Relaxed structures: amorphous SiO2/HfO2 with an oxide layer of 75% Lu and 25% Ta

Each slab has the added oxide between SiO2 below and HfO2 above. Learned potentials melted, quenched and relaxed it. DFT then relaxed only its middle, for up to 12 steps.

A slab (Hf24Lu6O110Si24Ta2), relaxed in r2SCAN:
166
Lattice="10.5 0 0 0 10.5 0 0 0 30" pbc="T T F"
O 2.996 5.014 5.449
O 5.246 6.572 5.79
O 5.366 3.873 5.85
Si 4.455 5.193 6.152
O 0.257 4.085 6.414
O 7.318 8.254 6.385
Si 1.819 4.564 6.517
O 7.016 1.911 6.589
O 10.146 8.079 6.739
Si 5.887 7.631 6.875
O 3.101 0.407 6.971
O 2.465 3.141 7.038
Si 5.922 2.995 7.11
O 4.772 8.794 7.128
O 1.563 6.036 7.18
Si 8.675 8.676 7.223
O 8.685 10.321 7.271
Si 8.118 1.306 7.623
Si 0.922 7.451 7.619
O 2.119 8.527 7.557
Si 3.167 1.871 7.718
O 9.255 2.443 7.734
Si 3.418 9.474 7.704
O 4.248 5.209 7.81
O 4.739 2.2 7.867
Si 10.026 3.853 7.867
O 6.521 4.073 8.201
O 6.17 6.789 8.248
O 9.201 5.213 8.268
O 8.483 7.932 8.648
Si 5.619 5.339 8.721
O 7.323 1.287 9.038
O 0.644 3.569 9.021
O 0.328 7.123 9.113
O 2.486 1.594 9.174
Si 9.276 6.598 9.166
O 3.622 9.763 9.306
Si 1.422 2.536 10.011
O 5.376 5.331 10.321
O 6.034 10.12 10.5
Si 6.854 1.035 10.552
Si 4.535 9.499 10.622
O 8.813 6.161 10.654
O 0.184 1.791 10.768
O 5.95 2.267 11.043
O 4.652 7.882 10.969
O 2.296 3.394 11.065
Si 4.565 6.343 11.446
O 8.221 1.082 11.469
O 8.738 3.678 11.534
O 3.042 5.847 11.572
Si 9.458 2.077 11.815
O 0.512 5.167 11.776
Si 9.43 5.19 11.807
O 3.757 10.29 11.81
Lu 6.474 3.915 12.065
Si 2.036 4.648 12.069
O 5.444 5.803 12.69
Si 4.421 0.221 13.215
O 8.761 5.705 13.181
O 9.942 2.183 13.304
O 5.904 10.015 13.33
O 4.512 1.82 13.45
O 2.214 4.264 13.595
O 9.57 9.82 14.025
O 6.009 3.73 14.207
O 6.862 7.541 14.542
O 3.793 10.001 14.515
O 4.377 7.422 14.71
Si 5.027 2.563 14.813
Hf 5.848 5.844 14.85
Si 9.101 5.892 14.795
Ta 5.602 8.886 14.884
Lu 10.396 1.03 15.024
O 1.909 1.528 15.186
O 10.204 4.807 15.244
O 9.38 7.414 15.235
Si 9.127 9.02 15.308
Hf 1.814 3.745 15.5
O 7.768 5.316 15.567
O 5.829 1.396 15.707
O 7.524 9.724 15.728
O 3.865 3.086 15.762
O 8.413 1.745 15.884
Si 7.239 0.762 16.329
O 2.181 5.43 16.346
Lu 3.217 0.453 16.435
O 9.998 9.619 16.535
O 5.122 5.828 16.613
O 0.307 2.718 16.734
Lu 8.837 3.698 16.655
Lu 3.248 7.18 16.655
O 5.128 9.304 16.693
O 2.172 9.136 16.782
O 7.025 0.741 17.954
Hf 0.736 9.212 18.177
O 1.999 0.819 18.252
O 7.122 3.65 18.251
O 1.845 7.283 18.45
O 4.608 0.705 18.55
O 9.686 4.225 18.54
O 6.998 7.61 18.462
O 9.879 7.524 18.59
O 4.397 7.561 18.568
O 10.015 0.508 18.685
O 4.618 3.746 18.671
O 1.759 4.065 18.669
Lu 5.787 5.742 18.666
Hf 5.734 9.161 18.716
Hf 0.652 2.281 18.788
Ta 5.806 2.266 18.988
Hf 0.608 5.773 19.005
Hf 8.426 7.597 19.987
O 1.999 9.33 19.963
O 7.261 9.487 20.035
Hf 8.645 0.449 20.119
Hf 3.133 0.524 20.057
Hf 3.164 4.044 20.137
Hf 8.393 4.034 20.098
Hf 3.103 7.536 20.124
O 7.36 5.722 20.152
O 7.216 2.163 20.273
O 2.062 2.231 20.36
O 9.798 2.355 20.477
O 4.5 5.747 20.498
O 1.989 5.795 20.484
O 4.538 9.292 20.476
O 4.63 2.218 20.584
O 9.811 5.753 20.575
O 9.711 9.255 20.606
O 3.386 0.535 22.216
O 8.637 0.535 22.205
O 3.387 4.013 22.214
O 8.638 4.012 22.206
O 3.399 7.523 22.211
O 8.65 7.523 22.201
O 0.667 0.525 22.411
O 5.915 0.525 22.41
O 0.667 4.018 22.412
O 5.916 4.018 22.41
O 0.678 7.522 22.402
O 5.926 7.522 22.398
Hf 4.799 2.272 22.701
Hf 10.05 2.271 22.695
Hf 4.811 5.771 22.692
Hf 10.063 5.77 22.688
Hf 4.81 9.273 22.694
Hf 10.063 9.272 22.686
Hf 2.141 0.523 23.802
Hf 7.394 0.524 23.794
Hf 2.142 4.018 23.801
Hf 7.394 4.018 23.794
Hf 2.148 7.52 23.795
Hf 7.4 7.521 23.786
O 0.993 2.271 24.224
O 3.437 2.274 24.183
O 6.245 2.273 24.223
O 8.687 2.273 24.174
O 1.004 5.774 24.219
O 3.445 5.771 24.165
O 6.255 5.776 24.215
O 8.695 5.77 24.157
O 1.003 9.268 24.218
O 3.444 9.274 24.166
O 6.256 9.269 24.216
O 8.695 9.275 24.155

A slab (Hf24Lu6O110Si24Ta2), relaxed in r2SCAN:
166
Lattice="10.5 0 0 0 10.5 0 0 0 29" pbc="T T F"
O 10.183 8.895 5.095
O 0.717 1.18 5.318
O 10.373 3.712 5.444
O 9.416 6.224 5.366
O 7.665 4.291 5.715
O 4.187 0.811 5.812
Si 0.645 10.102 5.79
O 5.076 3.48 5.858
Si 9.2 7.764 5.861
O 7.568 8.087 5.914
O 2.205 9.547 5.946
O 2.51 2.918 5.994
Si 9.216 4.729 6.019
Si 0.905 2.618 6.12
O 4.89 8.663 6.268
Si 3.995 2.358 6.386
O 5.842 6.102 6.425
Si 6.223 4.49 6.463
Si 3.746 9.859 6.486
Si 6.169 7.696 6.723
O 10.27 10.38 7.123
O 9.73 7.758 7.395
O 9.373 4.705 7.65
O 0.59 2.769 7.74
O 4.166 2.169 8.007
O 6.368 3.982 7.991
Si 9.988 9.17 8.137
O 3.679 10.112 8.106
O 6.127 0.39 8.288
O 6.428 7.874 8.347
Si 10.389 3.931 8.662
Si 4.596 0.791 8.769
O 0.977 9.071 8.757
O 8.571 9.499 8.814
Si 7.234 10.169 9.404
O 9.419 2.784 9.514
Si 6.173 4.433 9.56
O 0.742 4.429 9.903
Si 6.087 7.568 9.857
O 6.468 5.984 9.993
O 4.714 3.952 10.086
O 1.061 0.768 10.319
O 7.599 0.939 10.345
O 4.319 1.227 10.296
O 4.543 7.672 10.264
Si 1.163 9.692 10.275
O 6.759 8.961 10.441
Si 8.247 2.412 10.535
O 7.162 3.583 10.498
O 2.535 9.118 10.879
Si 4.159 2.713 10.992
Lu 0.655 2.513 11.324
O 0.023 9.013 11.263
O 2.73 3.219 11.521
Si 3.864 8.526 11.466
O 8.927 2.377 12
O 5.145 2.463 12.304
O 4.838 9.456 12.271
O 0.733 6.699 12.449
Lu 2.182 5.253 12.584
O 3.593 7.293 12.576
Si 0.17 8.162 12.627
O 4.796 5.177 12.94
O 6.455 7.316 12.908
O 2.911 0.648 13.145
O 0.22 0.796 13.162
Si 4.969 6.757 13.321
O 9.146 8.109 13.29
O 0.853 3.714 13.429
Lu 4.98 0.491 13.602
Lu 8.664 1.073 13.639
Si 7.571 8.274 13.702
O 1.289 8.976 13.651
O 7.227 9.846 13.741
Si 1.549 0.156 13.753
Ta 5.57 3.569 13.878
O 6.774 2.141 14.391
O 2.453 5.817 14.647
Si 0.053 3.705 14.826
O 6.631 4.787 14.832
O 4.156 3.207 14.927
O 4.729 7.125 14.911
O 9.561 4.982 15.011
O 9.526 2.451 15.05
O 7.561 7.542 15.21
O 1.659 0.421 15.364
Hf 2.301 7.594 15.475
O 4.36 0.271 15.624
O 0.425 7.543 15.693
Hf 9.274 6.634 16.037
O 1.026 3.783 16.195
Hf 6.145 6.267 16.184
Si 2.937 0.278 16.325
Lu 7.864 3.046 16.332
Lu 3.089 4.531 16.25
O 7.779 0.631 16.723
O 2.703 9.254 16.964
O 5.02 4.877 17.137
O 7.633 5.199 17.091
O 2.684 6.587 17.199
O 8.824 8.138 17.496
O 2.729 1.149 17.718
O 10.034 5.941 17.785
O 9.485 2.909 17.971
Ta 8.154 9.876 18.001
O 6.11 7.038 18.051
O 6.803 2.879 18.25
Hf 0.497 4.234 18.182
O 9.928 10.444 18.224
O 2.569 4.197 18.373
O 6.177 9.908 18.619
Hf 6.194 4.769 18.812
Hf 2.459 9.617 18.969
Hf 2.718 6.467 19.21
O 1.135 8.117 19.213
Hf 6.008 1.408 19.329
Hf 9.614 7.199 19.324
Hf 9.927 1.542 19.36
Hf 2.857 2.336 19.44
O 3.878 8.27 19.429
O 4.728 3.038 19.543
Hf 5.98 8.104 19.616
O 0.892 2.924 19.689
O 4.138 0.51 19.833
O 7.985 0.772 19.756
O 7.888 5.637 19.833
O 0.872 5.666 19.834
O 4.551 5.739 19.844
O 8.026 8.487 19.784
O 1.208 0.454 19.896
O 2.684 1.702 21.469
O 6.183 1.699 21.47
O 9.69 1.704 21.471
O 6.187 6.948 21.466
O 2.683 6.951 21.468
O 9.694 6.953 21.469
O 2.681 4.424 21.666
O 6.183 4.421 21.663
O 9.684 4.424 21.663
O 2.685 9.674 21.669
O 6.184 9.671 21.663
O 9.686 9.674 21.668
Hf 4.431 5.536 21.948
Hf 0.935 0.289 21.956
Hf 4.434 0.288 21.954
Hf 7.933 0.286 21.955
Hf 0.933 5.541 21.952
Hf 7.932 5.536 21.95
Hf 6.181 2.95 23.054
Hf 2.68 2.951 23.055
Hf 9.684 2.953 23.055
Hf 2.684 8.2 23.055
Hf 6.184 8.198 23.052
Hf 9.687 8.202 23.057
O 0.934 1.659 23.428
O 4.432 1.654 23.428
O 7.93 1.655 23.426
O 0.934 6.907 23.428
O 4.435 6.903 23.421
O 7.935 6.905 23.422
O 0.93 4.102 23.481
O 4.432 4.096 23.476
O 7.932 4.097 23.477
O 0.936 9.35 23.485
O 4.436 9.345 23.48
O 7.932 9.346 23.48

A slab (Hf24Lu6O110Si24Ta2), relaxed in r2SCAN:
166
Lattice="10.5 0 0 0 10.5 0 0 0 29" pbc="T T F"
O 1.71 0.561 5.04
O 2.025 3.406 5.168
O 2.77 6.049 5.43
O 9.518 6.581 5.42
O 8.828 3.955 5.479
O 4.935 7.755 5.543
O 2.35 8.626 5.548
O 10.242 9.147 5.514
Si 1.447 2 5.761
O 10.325 1.927 5.884
Si 1.227 9.735 5.883
O 7.623 1.511 5.989
Si 3.375 7.465 5.999
Si 2.111 4.739 6.144
O 7.717 8.217 6.095
Si 9.323 7.994 6.202
Si 8.882 2.516 6.256
Si 9.522 5.212 6.263
Si 6.15 8.318 6.515
O 0.576 4.932 6.642
O 5.924 9.937 6.607
Si 6.875 0.625 7.155
O 2.175 1.933 7.219
O 3.033 4.495 7.439
O 1.116 10.161 7.473
O 8.635 5.38 7.63
O 3.365 7.484 7.624
O 9.944 7.774 7.708
O 8.842 2.826 7.854
O 5.944 7.46 7.895
O 8.086 10.448 8
O 5.98 1.523 8.147
Si 1.67 0.915 8.371
Si 8.258 4.146 8.605
Si 4.543 7.228 8.713
O 6.67 3.954 8.829
Si 3.314 4.448 8.982
Si 5.745 2.683 9.214
O 0.729 1.921 9.268
O 4.208 3.149 9.257
Si 9.444 7.841 9.281
O 4.074 5.805 9.403
O 2.578 0.3 9.636
Si 8.382 10.453 9.628
O 7.892 7.498 9.667
O 9.625 9.405 9.78
O 1.958 4.231 9.881
O 8.923 4.113 10.047
O 10.465 6.797 10.002
O 5.121 8.005 10.056
O 8.765 1.382 10.312
O 7.035 9.873 10.297
Si 1.235 2.881 10.465
O 6.109 2.058 10.642
Si 6.703 8.28 10.583
Si 8.973 2.821 11.037
Si 2.62 0.59 11.284
O 2.48 2.264 11.343
O 0.022 3.008 11.533
Si 0.397 6.645 11.558
O 5.422 4.252 11.847
O 4.056 0.294 11.959
Si 6.281 2.931 12.002
O 0.809 8.122 11.984
O 1.625 5.699 12.084
O 6.922 8.008 12.122
O 1.365 0.04 12.156
O 7.903 3.057 12.216
Lu 3.369 4.391 12.344
O 9.699 5.911 12.412
Si 0.731 9.289 13.088
O 5.778 2.011 13.259
Si 4.793 0.675 13.391
O 1.718 3.701 13.648
Ta 0.216 4.959 13.748
O 9.739 9.243 13.756
Lu 7.387 8.826 14.009
O 5.695 10.042 13.997
O 4.133 3.86 14.192
O 3.575 1.126 14.393
O 1.711 9.041 14.357
O 9.683 3.7 14.608
O 0.368 6.304 14.934
O 6.415 7.382 15.135
Ta 2.696 2.93 15.207
Lu 5.85 3.532 15.533
O 1.282 1.65 15.728
Lu 2.696 10.184 15.814
Lu 10.285 8.191 15.858
O 8.284 1.503 16.193
O 8.442 9.225 16.236
Hf 9.896 2.543 16.275
O 2.035 4.285 16.285
O 4.844 5.233 16.331
O 7.506 4.454 16.409
O 4.105 2.745 16.563
Hf 5.273 7.144 16.598
O 4.401 9.133 16.777
O 1.109 9.386 16.941
Hf 8.211 0.032 17.692
Hf 3.447 4.517 17.734
O 9.835 3.865 17.773
O 9.714 6.797 17.782
Hf 8.299 5.247 17.948
O 3.333 6.539 17.948
O 6.371 1.214 18.031
O 10.037 1.224 18.01
O 6.554 6.592 18.035
O 2.955 0.608 18.264
Hf 4.93 10.254 18.427
O 6.765 9.271 18.663
Hf 0.927 10.332 18.678
O 2.054 3.618 18.951
O 9.585 9.388 18.962
O 4.672 3.43 19.13
O 7.816 3.892 19.421
Lu 9.825 2.675 19.636
Hf 10.115 7.538 19.614
O 4.497 8.748 19.648
Hf 3.047 2.161 19.722
Hf 6.462 2.434 19.685
Hf 2.979 7.329 19.745
O 1.478 8.722 19.675
Hf 6.346 7.598 19.761
O 8.17 1.3 20.119
O 8.254 6.676 20.116
O 4.823 1.043 20.2
O 1.193 1.252 20.199
O 1.208 6.295 20.201
O 4.778 6.336 20.271
O 9.977 2.346 21.844
O 2.992 7.59 21.846
O 6.499 7.597 21.849
O 9.982 7.592 21.84
O 2.983 2.342 21.85
O 6.484 2.349 21.855
O 2.988 5.063 22.046
O 9.987 5.064 22.042
O 2.99 10.315 22.038
O 6.488 10.319 22.045
O 9.985 10.318 22.034
O 6.487 5.07 22.052
Hf 1.236 0.93 22.323
Hf 4.739 0.933 22.336
Hf 8.236 0.937 22.329
Hf 1.238 6.176 22.327
Hf 4.739 6.181 22.335
Hf 8.241 6.185 22.331
Hf 2.984 3.592 23.438
Hf 6.485 3.599 23.442
Hf 9.984 3.593 23.434
Hf 2.99 8.844 23.428
Hf 6.494 8.847 23.434
Hf 9.988 8.846 23.424
O 1.229 2.296 23.799
O 4.731 2.299 23.812
O 8.237 2.304 23.808
O 1.238 7.549 23.794
O 4.744 7.55 23.804
O 8.248 7.553 23.806
O 1.239 9.991 23.849
O 1.235 4.74 23.861
O 4.732 4.742 23.866
O 8.238 4.747 23.863
O 4.739 9.991 23.858
O 8.241 9.997 23.856

A slab (Hf24Lu6O110Si24Ta2), relaxed in r2SCAN:
166
Lattice="10.5 0 0 0 10.5 0 0 0 29" pbc="T T F"
O 8.546 9.016 5.02
O 9.991 1.163 5.217
O 8.214 6.169 5.25
O 1.482 3.083 5.645
O 9.409 3.753 5.662
O 6.736 4.058 5.846
Si 7.879 7.685 5.783
Si 9.007 10.452 5.771
O 2.165 5.665 5.929
O 6.249 7.796 5.939
O 7.59 0.715 5.988
Si 10.462 2.546 6.006
Si 8.198 4.75 6.093
O 3.49 7.952 6.232
O 4.088 3.887 6.266
Si 2.477 4.132 6.413
O 5.176 10.099 6.455
Si 4.969 8.501 6.677
Si 2.273 7.023 6.827
Si 5.566 3.624 6.894
O 0.841 7.789 6.876
Si 6.334 0.602 7.007
O 9.816 9.944 7.097
O 5.664 2.043 7.207
O 8.616 7.689 7.221
O 10.492 2.224 7.589
Si 10.016 8.405 7.597
O 8.33 4.993 7.709
O 2.137 4.033 7.998
O 5.89 4.426 8.293
O 4.992 8.235 8.266
O 6.987 0.029 8.372
O 2.608 6.528 8.352
Si 7.31 4.896 8.973
Si 0.103 1.874 9.186
Si 2.516 5.14 9.158
O 10.073 8.231 9.191
O 1.112 0.63 9.451
Si 4.291 8.669 9.632
O 2.774 9.254 9.617
O 9.155 1.559 9.818
O 7.176 6.253 9.871
O 7.811 3.749 9.967
O 3.787 4.623 10.048
Si 6.8 10.371 9.965
O 0.692 2.999 10.182
O 1.341 5.406 10.25
O 5.364 9.682 10.325
O 4.196 7.311 10.475
O 8.11 9.547 10.503
Si 1.7 10.086 10.534
O 6.72 1.346 10.568
Si 9.491 8.697 10.626
Si 8.012 2.326 10.719
Si 1.029 4.152 11.233
O 0.364 9.371 11.238
Si 7.428 6.633 11.438
O 8.921 7.425 11.551
Si 3.981 4.352 11.657
O 2.622 0.14 11.783
Si 4.596 7.242 12.018
O 2.458 3.794 12.066
O 6.198 7.519 12.067
O 5.168 3.474 12.185
O 8.219 2.518 12.276
O 0.056 4.454 12.433
O 7.612 5.421 12.446
O 4.1 5.79 12.509
O 3.671 8.372 12.765
Si 3.471 10.009 13.045
Lu 6.891 3.521 13.482
Lu 9.475 5.948 13.55
O 4.802 0.179 13.581
O 1.188 6.489 13.652
O 0.214 2.396 14.121
Lu 1.625 4.284 14.174
O 2.364 9.858 14.256
O 8.409 4.46 14.693
Hf 2.347 7.621 14.699
Hf 1.083 0.912 14.936
O 9.963 10.256 14.92
O 9.327 7.484 14.956
O 2.822 2.561 15.062
O 4.415 7.603 15.147
Lu 5.966 0.258 15.351
O 7.467 1.95 15.36
Hf 9.327 3.027 15.642
O 4.936 4.272 15.583
O 2.723 5.681 15.583
O 0.295 4.506 15.836
O 7.344 9.214 15.945
Ta 9.228 8.916 16.035
Si 4.014 3.008 16.079
O 1.251 8.214 16.214
Hf 4.59 6.175 16.355
O 4.997 1.805 16.469
O 0.525 1.724 16.625
Lu 1.535 5.263 17.398
O 5.253 9.877 17.423
O 3.182 3.381 17.534
O 8.727 3.202 17.588
O 10.229 9.757 17.601
O 8.422 7.753 17.674
Lu 6.82 2.199 17.846
O 3.172 6.894 17.762
O 5.75 7.027 17.899
O 2.498 0.01 18.009
O 7.691 0.054 18.13
Ta 6.752 8.83 18.13
Hf 1.418 8.659 18.215
Hf 1.587 1.898 18.306
O 0.5 6.748 18.425
O 5.822 4.032 18.46
O 0.816 3.784 18.764
Hf 4.203 10.474 19.237
O 5.341 1.58 19.314
Hf 4.31 3.429 19.434
Hf 9.46 3.404 19.442
Hf 4.278 7.101 19.427
Hf 9.353 7.125 19.417
Hf 9.304 10.446 19.399
O 0.11 1.474 19.49
O 5.489 8.853 19.665
O 8.617 5.254 19.84
O 2.932 8.625 19.793
O 0.109 8.82 19.805
O 2.926 1.786 19.884
O 8.158 1.85 19.899
O 3.388 5.258 19.861
O 8.012 8.717 19.895
O 4.151 3.493 21.545
O 4.153 6.992 21.544
O 4.152 10.489 21.544
O 9.401 3.495 21.552
O 9.403 6.991 21.551
O 9.404 10.492 21.552
O 1.623 3.496 21.741
O 6.875 3.498 21.744
O 1.625 6.996 21.742
O 6.877 6.998 21.745
O 1.624 10.497 21.743
O 6.876 10.499 21.743
Hf 2.738 1.747 22.028
Hf 7.99 1.748 22.035
Hf 2.739 5.246 22.029
Hf 7.991 5.247 22.037
Hf 2.74 8.746 22.029
Hf 7.992 8.747 22.036
Hf 0.156 3.496 23.134
Hf 5.404 3.496 23.129
Hf 0.156 6.995 23.134
Hf 5.404 6.996 23.13
Hf 0.156 10.496 23.136
Hf 5.403 10.495 23.129
O 4.109 1.744 23.499
O 9.36 1.748 23.508
O 4.111 5.248 23.5
O 9.361 5.248 23.511
O 4.11 8.744 23.502
O 9.362 8.743 23.509
O 1.302 1.747 23.556
O 6.55 1.747 23.557
O 1.304 5.245 23.555
O 6.55 5.246 23.557
O 1.302 8.747 23.555
O 6.55 8.749 23.556

A slab (Hf24Lu6O110Si24Ta2), relaxed in r2SCAN:
166
Lattice="10.5 0 0 0 10.5 0 0 0 29" pbc="T T F"
O 1.194 2.421 5.28
O 9.444 0.815 5.64
O 3.773 2.955 5.705
O 1.853 4.984 5.663
O 1.628 7.661 5.758
O 5.391 8.342 5.914
O 7.312 9.922 5.939
Si 2.246 3.444 5.998
O 3.962 6.274 5.984
O 5.031 0.62 6.054
Si 0.433 1.247 6.102
O 1.341 10.381 6.059
O 9.752 8.802 6.229
Si 2.404 6.354 6.353
O 6.418 5.698 6.485
Si 0.856 8.887 6.496
Si 5.823 9.786 6.528
Si 8.786 10.09 6.492
Si 4.861 2.137 6.612
O 6.269 3.005 6.624
Si 5.295 6.881 6.628
Si 6.443 4.4 7.477
O 0.125 1.775 7.605
O 2.088 3.343 7.597
O 2.34 6.485 7.982
O 1.108 8.76 8.094
O 8.699 10.322 8.107
O 4.353 1.982 8.164
O 5.27 7.155 8.23
O 5.719 9.681 8.156
O 5.158 4.375 8.473
O 7.704 4.504 8.508
Si 0.986 2.712 8.585
Si 1.553 7.498 8.995
Si 5.941 8.342 9.085
O 0.121 3.906 9.233
Si 4.626 3.119 9.317
O 7.264 7.057 9.463
O 1.538 1.636 9.718
Si 8.413 10.259 9.667
Si 7.736 5.565 9.857
O 0.591 6.594 9.851
O 2.601 8.249 9.88
O 7.136 9.341 10.02
O 5.925 2.568 10.098
O 3.399 3.618 10.246
Si 0.266 5.074 10.336
O 9.732 9.568 10.329
O 8.083 1.152 10.488
O 9.186 5.35 10.619
O 4.997 8.529 10.563
Si 3.455 8.761 11.053
Si 1.812 1.019 11.171
Si 6.762 1.805 11.214
O 6.882 5.237 11.276
O 1.408 4.575 11.378
O 2.99 10.333 11.354
Si 2.864 3.723 11.868
Si 10.065 9.743 11.904
O 0.483 0.559 11.96
O 5.809 0.734 11.972
Lu 6.537 9.214 12.136
O 2.436 2.128 12.16
O 3.127 7.835 12.314
O 4.512 3.369 12.38
O 7.137 2.814 12.463
O 0.417 8.489 12.545
O 8.655 9.626 12.716
Si 7.308 5.696 12.782
O 7.148 7.304 12.906
Si 5.835 3.37 13.281
Lu 4.104 0.959 13.527
O 2.602 4.362 13.465
O 8.751 5.525 13.553
Lu 9.171 7.719 13.702
O 5.045 9.412 13.662
O 6.175 4.921 13.752
Ta 1.968 7.845 13.84
O 0.584 6.719 14.518
O 5.429 2.468 14.565
O 1.993 9.47 14.633
O 9.868 0.895 14.794
O 2.423 1.897 14.848
Si 2.224 3.512 14.787
O 3.452 7.285 14.935
O 0.649 3.831 15.194
Lu 4.642 5.585 15.543
O 4.245 0.332 15.639
Hf 4.796 8.857 15.562
Hf 9.742 5.515 15.699
O 8.826 7.324 15.721
O 8.672 3.757 15.843
Ta 9.986 2.252 15.9
O 3.267 3.983 15.919
O 6.039 7.258 15.896
Lu 2.146 0.072 16.554
Lu 4.505 2.277 16.609
O 5.819 4.651 17.081
O 3.507 8.799 17.232
O 6.098 9.381 17.245
O 0.81 1.796 17.252
Hf 7.523 7.635 17.287
O 0.5 5.892 17.377
O 3.635 6.053 17.442
O 8.622 9.348 17.446
O 8.801 1.851 17.453
O 6.379 1.992 17.457
O 8.337 5.653 17.484
O 0.934 9.005 17.558
Hf 7.502 3.696 17.767
Hf 2.166 7.324 17.961
Hf 7.364 0.351 18.085
O 3.534 0.911 18.06
O 3.887 3.605 18.712
Hf 4.865 5.307 18.858
Hf 4.794 8.915 18.943
Hf 9.815 5.78 19.021
O 5.973 7.335 18.979
Hf 10.03 9.117 18.996
Hf 10.176 1.996 19.078
O 9.163 3.812 19.07
O 8.763 7.496 19.11
Hf 2.884 2.141 19.417
O 8.939 0.343 19.451
O 6.44 4.093 19.501
O 0.766 7.268 19.547
O 3.37 7.589 19.484
O 6.068 0.03 19.562
O 1.118 0.506 19.593
O 1.235 3.365 19.556
O 4.907 2.035 21.184
O 10.157 2.037 21.182
O 4.906 5.538 21.182
O 10.156 5.538 21.181
O 4.905 9.036 21.181
O 10.156 9.039 21.18
O 2.185 2.029 21.378
O 7.434 2.031 21.379
O 2.184 5.528 21.378
O 7.435 5.529 21.38
O 2.184 9.029 21.378
O 7.434 9.029 21.377
Hf 1.071 0.28 21.667
Hf 6.321 0.279 21.666
Hf 1.072 3.779 21.666
Hf 6.322 3.781 21.667
Hf 1.072 7.28 21.664
Hf 6.322 7.28 21.666
Hf 3.657 2.029 22.768
Hf 8.908 2.03 22.768
Hf 3.657 5.529 22.767
Hf 8.908 5.53 22.766
Hf 3.657 9.028 22.766
Hf 8.907 9.029 22.767
O 4.953 0.281 23.138
O 10.203 0.284 23.14
O 4.952 3.784 23.139
O 10.203 3.785 23.136
O 4.952 7.284 23.139
O 10.203 7.285 23.137
O 2.512 0.279 23.192
O 7.762 0.279 23.191
O 2.511 3.778 23.193
O 7.762 3.779 23.195
O 2.512 7.278 23.19
O 7.763 7.279 23.192
